Relaxed structures from a DFT study of Si substituting for Ru at the Σ3 (111)[1-10] symmetric tilt grain boundary in CsCl-type RuAl

They can include metastable forms and reference structures, such as a clean host or a free molecule. Learned potentials proposed many of the starting structures, and made any amorphous part.

A bicrystal and its third vector (Al56Ru55Si), relaxed in r2SCAN:
112
Lattice="8.4373 0 0 4.2186 7.3069 0 0 0 24.9671" pbc="T T T"
Al 4.22 1.219 -0.002
Al 8.436 1.219 -0.002
Al 6.328 4.87 -0.001
Ru 2.109 0 1.15
Ru 4.216 3.655 1.164
Ru 8.44 3.655 1.164
Ru 10.547 7.304 1.164
Al 2.109 2.43 1.959
Al 6.328 2.436 1.955
Al 4.223 6.092 1.959
Al 8.433 6.092 1.959
Ru 4.222 1.22 2.606
Ru 8.434 1.22 2.606
Ru 6.328 4.868 2.606
Ru 10.546 4.871 2.599
Al 2.11 0 3.737
Al 6.328 0 3.76
Al 4.219 3.654 3.76
Al 8.438 3.654 3.76
Ru 2.11 2.435 4.485
Ru 6.329 2.436 4.485
Ru 4.22 6.09 4.485
Ru 8.437 6.09 4.485
Al 4.225 1.222 5.362
Al 8.432 1.222 5.362
Al 6.328 4.865 5.362
Al 10.547 4.872 5.362
Ru 2.11 0.001 6.216
Ru 4.207 3.661 6.249
Ru 8.45 3.661 6.249
Ru 10.547 7.293 6.249
Al 2.11 2.43 7.122
Al 6.328 2.436 7.097
Al 4.225 6.093 7.122
Al 8.432 6.093 7.122
Ru 4.214 1.216 7.988
Ru 8.442 1.216 7.988
Ru 6.329 4.877 7.988
Ru 10.547 4.872 8.033
Al 2.11 0 8.674
Al 6.328 0.001 8.751
Al 4.219 3.654 8.751
Al 8.438 3.655 8.752
Ru 6.329 2.437 9.759
Ru 2.11 2.316 9.935
Ru 4.322 6.149 9.934
Ru 8.335 6.151 9.933
Al 4.315 1.274 10.491
Al 8.343 1.273 10.492
Al 6.33 4.764 10.492
Al 10.547 4.872 10.552
Si 2.11 0.003 11.208
Ru 4.201 3.666 11.368
Ru 8.458 3.665 11.369
Ru 10.548 7.286 11.369
Al 6.328 2.437 12.387
Al 2.109 2.37 12.539
Al 4.278 6.123 12.538
Al 8.38 6.124 12.538
Ru 2.11 0.001 13.536
Ru 6.327 0.03 13.677
Ru 4.244 3.64 13.677
Ru 8.411 3.64 13.678
Al 4.164 1.187 14.427
Al 8.492 1.187 14.427
Al 6.327 4.936 14.428
Al 10.546 4.872 14.462
Ru 6.328 2.437 15.026
Ru 2.109 2.477 15.142
Ru 4.183 6.07 15.141
Ru 8.473 6.069 15.142
Al 2.109 0.001 16.159
Al 6.328 0.001 16.258
Al 4.219 3.654 16.257
Al 8.437 3.654 16.258
Ru 4.217 1.218 16.967
Ru 8.438 1.218 16.968
Ru 6.328 4.873 16.968
Ru 10.547 4.872 17.015
Al 6.328 2.436 17.837
Al 2.109 2.431 17.852
Al 4.224 6.093 17.851
Al 8.433 6.092 17.852
Ru 2.11 0.001 18.701
Ru 6.328 0.002 18.737
Ru 4.22 3.653 18.736
Ru 8.435 3.653 18.737
Al 4.215 1.216 19.601
Al 8.441 1.216 19.6
Al 6.328 4.876 19.6
Al 10.546 4.872 19.621
Ru 2.109 2.435 20.482
Ru 6.328 2.436 20.474
Ru 4.219 6.09 20.482
Ru 8.436 6.09 20.482
Al 2.109 0 21.199
Al 6.328 0.002 21.221
Al 4.22 3.653 21.221
Al 8.436 3.653 21.221
Ru 4.218 1.217 22.357
Ru 8.438 1.218 22.357
Ru 6.328 4.872 22.357
Ru 10.547 4.871 22.36
Al 2.109 2.437 23.011
Al 6.328 2.436 23.005
Al 4.217 6.088 23.011
Al 8.439 6.088 23.011
Ru 2.109 0 23.799
Ru 6.328 0 23.811
Ru 4.219 3.654 23.811
Ru 8.437 3.654 23.811
Al 10.547 4.871 24.963

A bicrystal and its third vector (Al28Ru27Si), relaxed in r2SCAN:
56
Lattice="4.2186 0 0.0001 0 7.3069 0.0091 0.0005 0.0311 24.9751" pbc="T T T"
Ru 2.11 0.004 1.149
Ru 0.001 3.66 1.162
Al 2.11 2.438 1.954
Al 0 6.098 1.952
Ru 0.001 1.227 2.601
Ru 2.11 4.876 2.597
Al 2.11 0.007 3.74
Al 0.001 3.66 3.76
Ru 2.11 2.443 4.482
Ru 0.001 6.095 4.476
Al 0.001 1.228 5.349
Al 2.11 4.874 5.357
Ru 2.11 7.303 6.23
Ru 0.001 3.67 6.257
Al 2.11 2.439 7.103
Al 0.001 6.098 7.109
Ru 0.001 1.216 7.975
Ru 2.11 4.889 8.029
Al 2.11 7.316 8.697
Al 0.001 3.658 8.765
Ru 2.11 2.347 9.836
Ru 0.001 6.204 9.993
Al 0.001 1.333 10.437
Al 2.11 4.765 10.511
Si 2.111 7.305 11.253
Ru 0.001 3.68 11.405
Al 2.11 2.412 12.486
Al 0.002 6.17 12.599
Ru 2.111 0.049 13.558
Ru 0.001 3.683 13.712
Al 0.002 1.216 14.414
Al 2.111 4.97 14.457
Ru 2.111 2.536 15.103
Ru 0.001 6.115 15.194
Al 2.111 0.071 16.175
Al 0.001 3.712 16.276
Ru 0.001 1.278 16.973
Ru 2.111 4.936 17.016
Al 2.111 2.492 17.844
Al 0.001 6.154 17.862
Ru 2.111 0.06 18.713
Ru 0.001 3.711 18.749
Al 0.001 1.273 19.605
Al 2.111 4.935 19.622
Ru 2.111 2.494 20.48
Ru 0.001 6.148 20.487
Al 2.111 0.061 21.209
Al 0.001 3.711 21.231
Ru 0.001 1.276 22.357
Ru 2.111 4.933 22.359
Al 2.111 2.498 23.012
Al 0.001 6.148 23.017
Ru 2.111 0.062 23.806
Ru 0.001 3.716 23.818
Al 0.001 1.251 24.967
Al 2.11 4.904 24.967

A bicrystal and its third vector (Al14Ru13Si), relaxed in r2SCAN:
28
Lattice="4.2186 0 -0.0003 2.1093 3.6535 0 -0.0016 0.0012 25.0676" pbc="T T T"
Ru 2.108 0.003 1.145
Al 2.108 2.439 1.942
Ru 4.217 1.221 2.589
Al 2.107 0.003 3.744
Ru 2.107 2.439 4.469
Al 4.217 1.221 5.331
Ru 2.107 0.003 6.245
Al 2.107 2.439 7.074
Ru 4.217 1.221 8.017
Al 2.107 0.003 8.713
Ru 2.107 2.439 10.028
Al 4.216 1.222 10.397
Si 2.107 0.005 11.37
Al 2.107 2.441 12.727
Ru 2.106 0.005 13.668
Al 4.215 1.223 14.504
Ru 2.106 2.441 15.301
Al 2.106 0.005 16.281
Ru 4.215 1.223 17.093
Al 2.106 2.441 17.944
Ru 2.106 0.005 18.809
Al 4.215 1.223 19.7
Ru 2.106 2.441 20.567
Al 2.106 0.005 21.302
Ru 4.215 1.223 22.434
Al 2.106 2.441 23.1
Ru 2.106 0.005 23.896
Al 4.216 1.222 25.047
